Relaxed surfaces of Fe5Si2B (I4/mcm)

Miller indices refer to the conventional cell with roughly a = 8.7 Å, c = 4.4 Å. A slab's termination, or an adsorbate's site, needn't be the most stable one. Unless it was free, the lattice is the bulk crystal's, which may come from another functional.

A (001) slab (20 B, 100 Fe and 40 Si atoms), relaxed in r2SCAN with the first 40 atoms held:
160
Lattice="12.3329 0 0 0 12.3296 0 0 0 25.1813" pbc="T T F"
B 0 0 11.487
B 6.166 0 11.487
Fe 3.083 3.082 11.484
Fe 9.25 3.082 11.49
B 0 6.165 11.487
B 6.166 6.165 11.487
Fe 3.083 9.247 11.49
Fe 9.25 9.247 11.484
Fe 1.711 0.859 12.591
Fe 4.455 0.859 12.591
Si 9.25 0.99 12.591
Fe 7.033 1.722 12.591
Fe 11.467 1.722 12.591
Si 1.003 3.082 12.591
Si 5.163 3.082 12.591
Fe 7.033 4.443 12.591
Fe 11.467 4.443 12.591
Si 9.25 5.175 12.591
Fe 1.711 5.305 12.591
Fe 4.455 5.305 12.591
Fe 7.878 7.024 12.591
Fe 10.622 7.024 12.591
Si 3.083 7.155 12.591
Fe 0.866 7.887 12.591
Fe 5.3 7.887 12.591
Si 7.169 9.247 12.591
Si 11.33 9.247 12.591
Fe 0.866 10.608 12.591
Fe 5.3 10.608 12.591
Si 3.083 11.34 12.591
Fe 7.878 11.47 12.591
Fe 10.622 11.47 12.591
B 0 0 13.694
B 6.166 0 13.694
Fe 3.083 3.082 13.697
Fe 9.25 3.082 13.691
B 0 6.165 13.694
B 6.166 6.165 13.694
Fe 3.083 9.247 13.691
Fe 9.25 9.247 13.697
Fe 3.075 2.294 6.945
Fe 9.258 10.037 6.945
B 6.167 0 7.694
Si 0.918 3.081 7.986
Si 11.415 9.249 7.986
Si 5.223 3.08 8.099
Si 9.251 5.194 8.091
Si 3.082 7.135 8.091
Si 7.11 9.25 8.099
Si 9.229 0.93 8.196
Si 3.104 11.4 8.196
Fe 1.648 0.861 8.298
Fe 4.493 0.884 8.284
Fe 7.055 1.664 8.326
Fe 5.278 10.666 8.326
Fe 7.84 11.446 8.285
Fe 10.685 11.469 8.298
Fe 11.424 1.657 8.391
Fe 7.052 4.521 8.387
Fe 11.448 4.512 8.388
Fe 1.707 5.286 8.367
Fe 4.456 5.291 8.375
Fe 7.877 7.039 8.375
Fe 10.626 7.044 8.367
Fe 0.885 7.818 8.388
Fe 5.281 7.809 8.387
Fe 0.909 10.673 8.391
Fe 9.272 3.087 9.023
Fe 3.061 9.242 9.023
Fe 3.056 3.17 9.08
Fe 9.278 9.16 9.08
B 0 6.165 9.427
B 6.166 6.165 9.429
B 0 0 9.45
B 6.166 0 9.533
Si 3.096 1.052 10.369
Fe 0.875 1.761 10.41
Fe 5.304 1.775 10.425
Si 7.223 3.075 10.382
Si 11.288 3.079 10.404
Fe 0.86 4.41 10.426
Fe 5.309 4.411 10.433
Fe 7.904 5.313 10.448
Fe 10.601 5.32 10.447
Fe 1.732 7.01 10.447
Fe 4.428 7.017 10.448
Fe 7.024 7.918 10.433
Fe 11.473 7.919 10.426
Si 1.045 9.251 10.404
Si 5.11 9.255 10.382
Fe 7.029 10.555 10.425
Fe 11.458 10.568 10.41
Si 9.237 11.277 10.369
Fe 10.598 0.836 10.462
Fe 7.913 0.852 10.459
Si 3.084 5.137 10.463
Si 9.249 7.192 10.463
Fe 1.735 11.494 10.462
Fe 4.42 11.477 10.459
Fe 7.908 0.856 14.719
Fe 10.589 0.859 14.719
Fe 0.868 1.763 14.746
Fe 5.302 4.421 14.747
Si 3.069 5.146 14.749
Fe 7.902 5.307 14.728
Fe 10.589 5.294 14.731
Fe 1.744 7.036 14.731
Fe 4.431 7.023 14.727
Si 9.263 7.184 14.749
Fe 7.031 7.909 14.747
Fe 11.465 10.567 14.746
Fe 1.744 11.47 14.719
Fe 4.425 11.474 14.719
Si 3.083 1.044 14.843
Fe 5.296 1.765 14.754
Si 7.205 3.076 14.789
Si 11.284 3.079 14.806
Fe 0.862 4.406 14.754
Fe 11.471 7.924 14.754
Si 1.049 9.251 14.806
Si 5.128 9.253 14.789
Fe 7.037 10.565 14.754
Si 9.25 11.285 14.843
B 0 0 15.646
B 0 6.165 15.631
B 6.166 0 15.653
B 6.166 6.165 15.744
Fe 3.122 3.158 16.081
Fe 9.211 9.172 16.081
Fe 9.231 3.072 16.159
Fe 3.102 9.257 16.159
Fe 7.053 4.539 16.804
Fe 4.454 5.275 16.822
Fe 7.879 7.054 16.822
Fe 5.28 7.791 16.804
Fe 1.657 0.885 16.902
Fe 4.512 0.879 16.911
Fe 7.081 1.666 16.853
Fe 11.431 1.669 16.859
Fe 11.448 4.501 16.859
Fe 1.679 5.287 16.871
Fe 10.654 7.042 16.872
Fe 0.885 7.829 16.859
Fe 0.903 10.661 16.859
Fe 5.252 10.664 16.853
Fe 10.676 11.445 16.901
Fe 7.821 11.451 16.912
Si 9.257 0.902 16.954
Si 0.95 3.079 16.99
Si 9.266 5.209 17.019
Si 3.067 7.12 17.019
Si 11.383 9.251 16.99
Si 3.076 11.427 16.955
Si 5.251 3.071 17.066
Si 7.082 9.259 17.066
B 0 0 17.492
B 6.167 0 17.502
B 0 6.165 17.477
Fe 3.086 2.307 18.222
Fe 9.247 10.022 18.222

A (321) slab (20 B, 100 Fe and 40 Si atoms), relaxed in r2SCAN:
160
Lattice="12.6403 0 0 3.8535 12.5194 0 0 0 24.1016" pbc="T T F"
Si 6.014 3.446 7.078
Si 7.941 9.706 7.078
Fe 1.849 1.898 7.234
Fe 3.776 8.158 7.234
Si 9.273 1.274 7.377
Si 11.2 7.533 7.377
B 3.001 0.249 7.504
Fe 6.754 1.269 7.516
B 4.928 6.508 7.504
Fe 8.681 7.529 7.516
Fe 11.907 1.169 7.649
Si 12.843 3.444 7.623
Fe 13.834 7.429 7.649
Si 14.77 9.704 7.623
Fe 4.27 1.995 7.839
Fe 10.612 3.309 7.849
Fe 6.197 8.255 7.839
Fe 12.539 9.569 7.849
Si 9.328 5.33 7.937
Si 11.255 11.589 7.937
B 1.32 0.144 7.952
Fe 6.674 5.519 7.995
B 3.247 6.403 7.952
Fe 8.601 11.778 7.995
Fe 8.252 3.271 8.096
Fe 1.764 5.049 8.108
Fe 10.179 9.531 8.096
Fe 3.691 11.309 8.108
Fe 4.266 4.585 8.232
Fe 6.193 10.845 8.232
Fe 11.886 5.489 8.349
Fe 13.813 11.748 8.349
Si 2.452 3.07 9.136
Si 4.378 9.329 9.136
Fe 6.407 3.053 9.395
Fe 8.334 9.313 9.395
Fe 2.807 0.765 9.544
Fe 10.27 1.593 9.543
Fe 4.733 7.025 9.544
Fe 12.197 7.853 9.543
Fe 7.941 0.712 9.614
Si 5.367 0.908 9.587
B 13.442 6.152 9.582
Fe 9.867 6.972 9.614
Si 7.294 7.168 9.587
B 15.369 12.412 9.582
Fe 13.032 1.601 9.775
Fe 14.959 7.861 9.775
Fe 10.276 4.392 10.004
Fe 12.203 10.652 10.004
Fe 12.957 4.116 10.255
Si 5.382 4.967 10.308
Fe 2.773 5.122 10.284
Fe 14.884 10.376 10.255
Si 7.309 11.226 10.308
Fe 4.7 11.382 10.284
Fe 7.946 5.119 10.384
Fe 9.873 11.379 10.384
Fe 4.435 2.865 10.454
B 11.72 5.995 10.486
Fe 6.361 9.124 10.454
B 13.647 12.254 10.486
Si 8.372 2.829 10.574
Si 10.299 9.089 10.574
Si 11.18 2.685 11.352
Si 13.107 8.945 11.352
Fe 2.467 2.675 11.472
Fe 4.394 8.934 11.472
Fe 11.575 0.376 11.594
Fe 6.484 1.287 11.601
B 9.651 5.784 11.577
Fe 13.501 6.636 11.594
Fe 8.41 7.547 11.601
B 11.578 12.044 11.577
Si 1.517 0.588 11.698
Si 3.444 6.848 11.698
Fe 4.114 0.372 11.787
Fe 6.04 6.632 11.786
Fe 9.159 1.188 12.018
Fe 11.086 7.448 12.018
Fe 6.488 3.961 12.084
Fe 8.415 10.221 12.084
Fe 11.533 4.777 12.315
Fe 13.46 11.037 12.315
Si 1.489 4.561 12.403
Si 3.416 10.821 12.403
Fe 9.163 3.862 12.5
Fe 4.072 4.773 12.507
B 7.922 5.625 12.524
Fe 11.09 10.122 12.5
Fe 5.999 11.032 12.507
B 9.849 11.884 12.524
Fe 13.18 2.474 12.629
Fe 15.107 8.734 12.629
Si 4.467 2.464 12.749
Si 6.393 8.724 12.749
Si 7.275 2.32 13.528
Si 9.201 8.58 13.528
Fe 11.212 2.285 13.647
B 5.854 5.414 13.615
Fe 13.139 8.544 13.647
B 7.78 11.674 13.615
Fe 7.7 0.03 13.717
Fe 9.627 6.29 13.717
Fe 0.233 0.027 13.817
Si 10.265 0.182 13.794
Fe 2.69 1.033 13.846
Fe 2.16 6.287 13.817
Si 12.192 6.442 13.794
Fe 4.617 7.292 13.846
Fe 5.371 0.757 14.097
Fe 7.297 7.017 14.097
Fe 2.615 3.548 14.327
Fe 4.542 9.808 14.327
Si 10.28 4.241 14.515
Fe 7.706 4.437 14.487
B 4.132 5.257 14.52
Si 12.207 10.501 14.515
Fe 9.633 10.696 14.487
B 6.058 11.516 14.52
Fe 5.377 3.556 14.558
Fe 12.84 4.384 14.557
Fe 7.304 9.816 14.558
Fe 14.767 10.644 14.557
Fe 9.24 2.096 14.706
Fe 11.167 8.356 14.706
Si 13.195 2.08 14.966
Si 15.122 8.339 14.966
Fe 5.687 5.92 15.753
Fe 7.614 12.18 15.753
Fe 11.381 0.564 15.87
Fe 13.308 6.823 15.87
Fe 1.243 0.1 15.994
Fe 7.395 1.878 16.006
Fe 3.169 6.36 15.994
Fe 9.322 8.138 16.006
B 1.687 5.005 16.15
Fe 10.899 5.89 16.107
B 3.614 11.265 16.15
Fe 12.826 12.15 16.107
Si 8.246 6.079 16.165
Si 10.172 12.339 16.165
Fe 5.035 1.84 16.252
Fe 11.377 3.154 16.262
Fe 6.962 8.1 16.252
Fe 13.304 9.414 16.262
Si 2.804 1.705 16.479
Fe 3.74 3.98 16.452
Si 4.731 7.964 16.478
Fe 5.667 10.24 16.452
Fe 8.893 3.88 16.586
B 12.646 4.901 16.598
Fe 10.82 10.14 16.586
B 14.573 11.16 16.598
Si 6.373 3.875 16.724
Si 8.3 10.135 16.724
Fe 1.157 3.251 16.868
Fe 3.084 9.51 16.868
Si 9.633 1.703 17.023
Si 11.559 7.963 17.023

A (211) slab (16 B, 80 Fe and 32 Si atoms), relaxed in r2SCAN:
128
Lattice="9.0467 0 0 3.2305 12.6944 0 0 0 25.4177" pbc="T T F"
Fe 3.55 4.984 7.257
Fe 5.165 11.332 7.257
Fe 10.113 5.023 7.375
Fe 11.728 11.37 7.375
Fe 7.701 1.099 7.488
Fe 6.456 3.218 7.494
Fe 9.316 7.446 7.488
Fe 8.072 9.565 7.494
Si 5.222 1.051 7.76
Si 8.718 3.22 7.818
Si 6.837 7.398 7.76
Si 10.333 9.567 7.818
B 0.684 0.203 7.865
B 2.3 6.55 7.865
Si 2.168 3.16 8.161
Si 3.783 9.507 8.161
Fe 2.743 0.934 8.436
Si 5.564 5.231 8.418
Fe 4.358 7.281 8.436
Si 7.179 11.578 8.418
Fe 7.959 5.388 8.468
Fe 9.574 11.736 8.468
Fe 4.592 3.053 8.871
Fe 6.207 9.4 8.871
B 9.904 6.201 9.107
B 11.52 12.548 9.107
Fe 0.52 1.593 9.368
Fe 2.135 7.94 9.368
Fe 2.764 5.167 9.462
Fe 4.379 11.514 9.462
Fe 6.775 1.409 9.652
Fe 8.39 7.757 9.652
Fe 9.542 4.125 9.966
Fe 11.157 10.472 9.966
Fe 4.578 0.385 10.185
Fe 6.803 4.107 10.225
Fe 6.193 6.732 10.185
Fe 8.418 10.454 10.225
Fe 2.908 2.688 10.41
Fe 4.524 9.036 10.41
B 8.113 5.781 10.647
B 9.728 12.128 10.647
Si 2.082 0.471 10.808
Si 3.697 6.818 10.808
Fe 8.572 0.169 11.236
Si 5.102 2.458 11.199
Fe 10.188 6.516 11.236
Si 6.717 8.805 11.199
Si 8.1 2.457 11.259
Fe 4.65 4.747 11.279
Si 9.716 8.804 11.259
Fe 6.265 11.094 11.279
Si 2.079 4.467 11.76
Si 3.694 10.814 11.76
Fe 1.301 2.301 11.967
B 6.628 5.454 11.962
Fe 2.916 8.648 11.967
B 8.244 11.801 11.962
Fe 6.358 0.818 12.284
Fe 8.604 4.493 12.288
Fe 7.973 7.165 12.284
Fe 10.219 10.84 12.288
Fe 3.645 0.764 12.516
Fe 5.26 7.111 12.516
Fe 6.372 3.445 12.902
Fe 7.988 9.792 12.902
Fe 3.659 3.391 13.134
Fe 3.029 6.064 13.13
Fe 5.275 9.738 13.134
Fe 4.644 12.411 13.13
Fe 8.716 1.908 13.451
B 5.004 5.102 13.455
Fe 10.331 8.256 13.451
B 6.619 11.449 13.455
Si 9.553 6.089 13.657
Si 11.169 12.436 13.657
Fe 6.982 5.809 14.138
Fe 8.597 12.156 14.138
Si 1.917 1.752 14.159
Si 4.915 1.751 14.218
Fe 1.445 4.04 14.181
Si 3.532 8.099 14.159
Si 6.53 8.099 14.218
Fe 3.06 10.387 14.181
Si 7.935 3.738 14.609
Si 9.551 10.085 14.609
B 3.52 4.776 14.77
B 5.135 11.123 14.77
Fe 7.109 1.521 15.008
Fe 8.724 7.868 15.008
Fe 3.214 0.102 15.192
Fe 5.439 3.824 15.233
Fe 4.83 6.449 15.192
Fe 7.055 10.171 15.233
Fe 0.475 0.084 15.451
Fe 2.09 6.432 15.451
Fe 3.242 2.8 15.766
Fe 4.858 9.147 15.766
Fe 9.497 2.616 16.05
Fe 8.868 5.389 15.956
Fe 11.112 8.963 16.05
Fe 10.483 11.736 15.956
B 1.728 4.355 16.31
B 3.343 10.702 16.31
Fe 5.425 1.157 16.546
Fe 7.041 7.504 16.546
Fe 3.674 5.168 16.95
Fe 5.289 11.515 16.95
Fe 7.274 3.275 16.981
Si 6.069 5.325 17
Fe 8.89 9.622 16.981
Si 7.684 11.672 17
Si 7.849 1.049 17.256
Si 9.465 7.396 17.256
Si 1.3 0.989 17.599
B 9.333 4.006 17.553
Si 2.915 7.337 17.599
B 10.948 10.354 17.553
Si 4.796 3.158 17.658
Si 6.411 9.505 17.658
Fe 3.561 0.991 17.924
Fe 2.316 3.11 17.93
Fe 5.176 7.338 17.924
Fe 3.931 9.457 17.93
Fe 1.519 5.533 18.042
Fe 3.135 11.88 18.042
Fe 8.082 5.572 18.16
Fe 9.698 11.919 18.16

A (312) slab (12 B, 60 Fe and 24 Si atoms, net moment 3.7 μB), relaxed in r2SCAN:
96
Lattice="6.548 0 0 2.9755 14.8721 0 0 0 24.6861" pbc="T T F"
Fe 5.087 4.774 7.14
Fe 7.202 3.409 7.472
B 6.858 5.523 7.624
Si 3.514 6.394 7.653
Fe 7.938 7.364 7.675
Si 6.257 8.933 7.809
Fe 2.474 1.734 7.887
Si 3.004 3.936 7.877
Fe 3.928 9.082 7.874
Fe 2.871 11.337 8.138
Si 6.651 1.121 8.277
Fe 6.402 13.381 8.298
Fe 4.992 2.781 8.566
Fe 5.658 6.773 8.737
Si 4.243 0.584 8.934
Fe 5.646 10.893 8.873
B 6.165 4.546 9.047
Fe 1.657 5.465 9.106
Fe 8.041 9.731 9.09
B 7.564 11.811 9.14
Si 4.315 12.726 9.389
Fe 8.752 13.743 9.358
Fe 1.89 0.237 9.563
Fe 3.269 7.688 9.62
Fe 4.138 5.015 9.742
Fe 0.888 2.889 9.792
Si 7.455 7.446 10.145
Si 3.604 9.927 10.127
Fe 5.713 8.945 10.32
Fe 3.494 2.336 10.457
B 5.471 3.472 10.515
Fe 6.422 12.916 10.566
Fe 5.781 1.188 10.698
B 6.897 10.76 10.698
Fe 2.349 11.745 10.821
Fe 6.614 5.231 11.032
Si 2.18 4.209 11.194
Si 4.851 6.726 11.179
Fe 4.015 13.922 11.402
Fe 2.558 6.526 11.473
Fe 4.867 11.234 11.536
Fe 8.196 9.179 11.553
Si 1.422 1.349 11.667
Si 8.238 13.74 11.797
Fe 3.528 0.371 11.947
Fe 4.287 4.351 12.153
Fe 4.176 8.694 12.27
B 6.218 9.712 12.262
B 4.646 2.146 12.424
Fe 6.688 3.163 12.416
Fe 6.578 7.507 12.533
Fe 7.337 11.486 12.739
Si 5.602 12.989 12.889
Si 2.895 10.508 13.019
Fe 2.668 2.678 13.133
Fe 5.997 0.623 13.15
Fe 1.758 5.331 13.213
Fe 3.277 12.808 13.284
Si 6.013 5.131 13.507
Si 2.136 7.648 13.492
Fe 4.251 6.626 13.654
Fe 1.967 0.112 13.865
B 3.967 1.097 13.988
Fe 5.083 10.669 13.988
Fe 7.417 13.813 14.12
B 5.394 8.385 14.171
Fe 7.37 9.521 14.229
Fe 5.151 2.912 14.366
Si 3.409 4.411 14.541
Si 0.712 1.93 14.559
Fe 6.727 6.842 14.945
Fe 3.428 8.968 14.894
Fe 1.047 4.169 15.066
Fe 2.426 11.62 15.123
Fe 5.088 12.986 15.328
Si 2.977 14.004 15.297
B 3.301 0.046 15.546
Fe 2.824 2.126 15.596
Fe 2.659 6.392 15.58
B 4.699 7.311 15.639
Fe 5.218 0.964 15.813
Si 6.621 11.273 15.752
Fe 5.206 5.084 15.949
Fe 5.872 9.076 16.12
Si 4.213 10.736 16.409
Fe 7.438 13.348 16.388
Fe 1.446 0.52 16.548
Fe 6.936 2.775 16.813
Si 7.86 7.921 16.809
Fe 8.39 10.123 16.799
Si 4.607 2.924 16.877
Fe 2.927 4.493 17.011
Si 7.35 5.463 17.033
B 4.006 6.334 17.062
Fe 3.662 8.448 17.214
Fe 5.777 7.083 17.547

A (312) slab (12 B, 60 Fe and 24 Si atoms), relaxed in r2SCAN:
96
Lattice="6.548 0 0 2.9755 14.8721 0 0 0 24.4737" pbc="T T F"
Fe 3.951 3.847 6.866
Fe 4.845 0.847 7.409
Si 1.53 3.392 7.351
Si 4.274 6.008 7.431
Fe 6.425 5.079 7.659
Fe 7.267 13.197 7.935
Fe 7.208 8.848 7.985
Si 5.717 2.876 8.102
B 7.539 6.721 8.228
Fe 2.946 7.745 8.203
Fe 2.971 12.204 8.167
B 9.021 14.211 8.281
Fe 0.745 1.155 8.445
Si 2.799 0.013 8.472
Fe 4.996 10.008 8.505
Fe 3.33 2.465 8.588
Si 2.597 9.977 8.633
Fe 2.296 5.189 8.702
Fe 5.594 7.299 8.825
Si 5.201 12.288 8.913
Fe 7.288 11.221 9.362
Fe 4.905 4.649 9.539
Fe 4.91 0.401 9.703
B 6.898 5.655 9.689
Fe 0.781 3.446 9.765
B 8.395 13.123 9.803
Fe 3.876 14.05 9.839
Fe 1.511 7.48 10.096
Si 3.623 6.468 10.202
Si 6.311 9.024 10.244
Fe 3.975 8.899 10.314
Fe 2.528 1.349 10.466
Fe 3.14 11.482 10.478
Fe 6.367 13.533 10.576
Si 2.911 3.644 10.699
Si 6.758 1.145 10.89
Fe 5.053 2.711 11.094
B 6.248 4.616 11.199
Fe 5.731 6.696 11.231
Fe 5.656 11.03 11.258
B 7.645 11.954 11.433
Fe 1.658 5.431 11.516
Fe 8.108 9.82 11.458
Fe 8.829 13.777 11.798
Si 4.082 0.414 11.994
Si 4.374 12.8 12.015
Fe 0.882 2.928 12.24
Fe 4.177 4.976 12.232
Fe 3.278 7.687 12.162
Fe 1.782 0.217 12.31
Si 7.526 7.489 12.479
Si 3.661 9.975 12.458
Fe 5.754 8.999 12.675
Fe 3.402 2.472 12.956
B 6.938 10.822 13.04
Fe 6.475 12.956 13.015
Fe 5.877 1.207 13.241
Fe 2.379 11.745 13.214
B 5.359 3.288 13.273
Fe 6.555 5.192 13.378
Si 4.849 6.759 13.583
Si 2.149 4.26 13.773
Fe 8.216 9.242 13.897
Fe 2.532 6.554 14.007
Fe 4.895 11.293 13.995
Si 8.273 13.751 14.229
Fe 4.06 13.877 14.159
Si 1.437 1.436 14.271
Fe 3.549 0.423 14.376
Fe 4.159 8.726 14.634
Fe 4.279 4.457 14.708
B 6.188 9.652 14.67
B 4.709 2.248 14.784
Fe 6.697 7.503 14.77
Fe 6.703 3.255 14.934
Fe 7.295 11.554 15.11
Fe 6.013 0.604 15.647
Si 2.834 10.487 15.56
Fe 2.764 2.714 15.771
Si 5.438 12.798 15.84
Fe 1.73 5.439 15.885
Fe 4.315 6.749 16.028
Si 2.261 7.89 16.001
Fe 3.039 12.767 15.967
B 4.069 1.182 16.245
B 5.562 8.564 16.192
Fe 2.114 0.158 16.27
Fe 5.065 10.571 16.306
Si 5.89 5.028 16.37
Fe 7.316 9.579 16.537
Fe 7.375 13.928 16.487
Fe 5.182 2.824 16.813
Si 0.786 1.895 17.041
Si 3.53 4.512 17.121
Fe 6.762 7.056 17.063
Fe 1.109 4.056 17.607

A (310) slab (8 B, 40 Fe and 16 Si atoms, net moment 1.8 μB), relaxed in r2SCAN with the first 25 atoms held:
64
Lattice="4.414 0 0 2.207 13.7878 0 0 0 25.2134" pbc="T T F"
Fe 2.207 7.06 10.531
Fe 4.414 1.146 10.602
Fe 3.307 9.652 10.757
Fe 5.521 9.652 10.757
Fe 2.207 4.369 10.912
Fe 2.207 12.243 10.983
Fe 4.414 5.511 11.306
Si 4.414 3.2 11.642
Si 4.414 7.791 11.687
B 1.104 0 12.136
B 3.311 0 12.136
Fe 2.207 1.915 12.139
Fe 4.414 11.873 12.132
Si 2.207 5.997 12.584
Si 2.207 10.587 12.629
Fe 2.207 8.277 12.966
Fe 4.414 1.545 13.289
Fe 4.414 9.418 13.359
Fe 1.1 4.136 13.514
Fe 3.314 4.136 13.514
Fe 4.414 6.728 13.74
Fe 2.207 12.642 13.67
Fe 4.414 13.783 14.063
Si 2.207 2.275 14.444
Si 4.414 11.472 14.4
Si 4.414 3.278 6.957
Fe 4.414 5.526 7.512
Fe 4.414 12.882 7.914
Fe 1.1 1.507 8.083
Fe 3.314 1.507 8.083
Fe 2.207 3.933 8.106
Fe 2.207 6.541 8.121
Fe 4.414 9.724 8.34
Si 2.207 8.739 8.734
Fe 2.207 11.04 8.771
Si 2.207 13.346 8.758
Fe 4.414 7.431 9.226
Fe 4.414 3.549 9.378
B 0.957 5.427 9.42
B 3.457 5.427 9.42
Si 4.414 11.525 9.815
Si 2.207 2.348 9.933
Fe 2.207 0.032 10.202
B 3.487 8.299 14.948
B 5.341 8.299 14.948
Fe 2.207 10.174 14.882
Fe 2.207 6.387 14.985
Si 4.414 0.438 15.313
Si 4.414 5.042 15.343
Fe 4.414 2.705 15.572
Fe 4.414 9.893 16.163
Fe 3.313 12.387 16.306
Fe 5.515 12.387 16.306
Fe 2.207 3.896 16.371
Fe 2.207 1.296 16.544
Fe 4.414 7.066 16.514
Fe 2.207 8.238 16.649
Si 2.207 10.514 17.204
B 0.845 2.7 17.462
B 3.569 2.7 17.462
Si 2.207 6.027 17.451
Fe 4.414 4.663 17.571
Fe 4.414 0.69 17.651
Si 4.414 13.435 18.133

A (510) slab (16 B, 80 Fe and 32 Si atoms, net moment 2.4 μB), relaxed in r2SCAN with the first 54 atoms held:
128
Lattice="4.414 0 0 2.207 22.2294 0 0 0 28.4329" pbc="T T F"
Si 2.207 15.687 11.631
Fe 2.207 20.473 11.56
Fe 1.107 0.854 11.651
Fe 3.307 0.854 11.651
Fe 4.414 3.465 11.743
Si 4.414 8.25 11.672
Si 4.414 12.792 12.2
Fe 4.414 10.492 12.316
Fe 4.414 16.895 12.272
Fe 4.414 6.081 12.472
Fe 2.207 9.306 12.541
B 3.311 18.808 12.506
B 5.518 18.808 12.506
Fe 2.207 4.895 12.697
Fe 4.414 20.721 12.741
Si 2.207 2.595 12.812
Si 2.207 7.137 13.341
Fe 2.207 11.922 13.27
Fe 3.314 14.533 13.361
Fe 5.514 14.533 13.361
Si 2.207 21.929 13.382
Fe 2.207 17.144 13.453
Si 4.414 4.242 13.91
Fe 4.414 1.942 14.026
Fe 4.414 8.345 13.982
B 1.104 10.258 14.216
B 3.311 10.258 14.216
Fe 2.207 19.76 14.182
Fe 2.207 0.756 14.251
Fe 4.414 18.574 14.407
Fe 4.414 12.171 14.451
Si 4.414 16.274 14.522
Fe 2.207 3.372 14.98
Fe 1.1 5.983 15.072
Fe 3.314 5.983 15.072
Si 2.207 13.379 15.092
Si 4.414 20.816 15.051
Fe 2.207 8.594 15.163
Si 2.207 17.921 15.621
Fe 2.207 15.621 15.736
Fe 2.207 22.024 15.692
B 1.104 1.708 15.927
B 3.311 1.708 15.927
Fe 2.207 11.21 15.892
Fe 4.414 14.435 15.961
Fe 4.414 10.024 16.117
Fe 4.414 3.621 16.161
Si 4.414 7.724 16.233
Fe 4.414 17.051 16.69
Si 2.207 4.829 16.802
Si 4.414 12.266 16.761
Fe 3.307 19.662 16.782
Fe 5.521 19.662 16.782
Fe 2.207 0.044 16.873
Si 2.207 16.27 6.972
Fe 2.207 13.989 7.239
Fe 4.414 12.839 7.595
Fe 4.414 15.243 7.993
Si 2.207 3.319 8.162
Si 4.414 10.57 8.188
Fe 3.309 17.835 8.339
Fe 5.519 17.835 8.339
Fe 4.414 20.238 8.401
Si 2.207 7.726 8.745
Fe 2.207 11.624 8.797
Fe 2.207 1.125 9.128
Fe 4.414 4.256 9.126
Fe 2.207 5.467 9.101
B 3.153 13.597 9.114
B 5.675 13.597 9.114
Si 2.207 19.71 9.192
Fe 2.207 15.59 9.307
Fe 2.207 21.977 9.544
Fe 4.414 6.826 9.7
Si 4.414 2.046 9.783
Fe 1.102 9.418 9.919
Fe 3.312 9.418 9.919
Si 4.414 16.708 10
Fe 4.414 12.007 10.056
Si 4.414 21.382 10.446
Fe 2.207 3.231 10.552
Fe 4.414 19.029 10.591
Fe 4.414 14.587 10.738
B 0.946 5.156 10.822
B 3.468 5.156 10.822
Fe 2.207 17.896 10.84
Fe 2.207 7.063 11.029
Fe 2.207 13.428 11.016
Si 2.207 11.133 11.105
Si 2.207 9.381 17.337
Fe 2.207 13.472 17.413
Fe 2.207 7.079 17.475
Fe 2.207 2.672 17.583
B 3.471 15.384 17.635
B 5.357 15.384 17.635
Fe 4.414 5.849 17.677
Fe 4.414 1.485 17.827
Fe 2.207 17.313 17.905
Si 2.207 21.392 17.96
Fe 4.414 8.51 18.368
Si 4.414 3.699 18.53
Fe 1.101 11.092 18.528
Fe 3.313 11.092 18.528
Si 4.414 18.501 18.505
Fe 4.414 13.71 18.739
Si 2.207 0.823 18.982
Fe 4.414 20.775 18.988
Fe 2.207 4.901 19.129
B 0.984 6.842 19.302
B 3.43 6.842 19.302
Fe 4.414 16.329 19.341
Fe 2.207 15.094 19.352
Fe 2.207 19.566 19.564
Fe 2.207 8.816 19.677
Si 2.207 12.807 19.692
Fe 1.099 2.462 20.213
Fe 3.315 2.462 20.213
Fe 2.207 22.174 20.2
Si 4.414 9.926 20.26
Si 2.207 17.305 20.327
Fe 4.414 5.154 20.472
Fe 4.414 18.664 20.784
Fe 4.414 7.676 20.933
B 3.548 20.621 20.871
B 5.28 20.621 20.871
Fe 2.207 6.467 21.075
Fe 2.207 0.256 21.238
Si 2.207 4.157 21.426
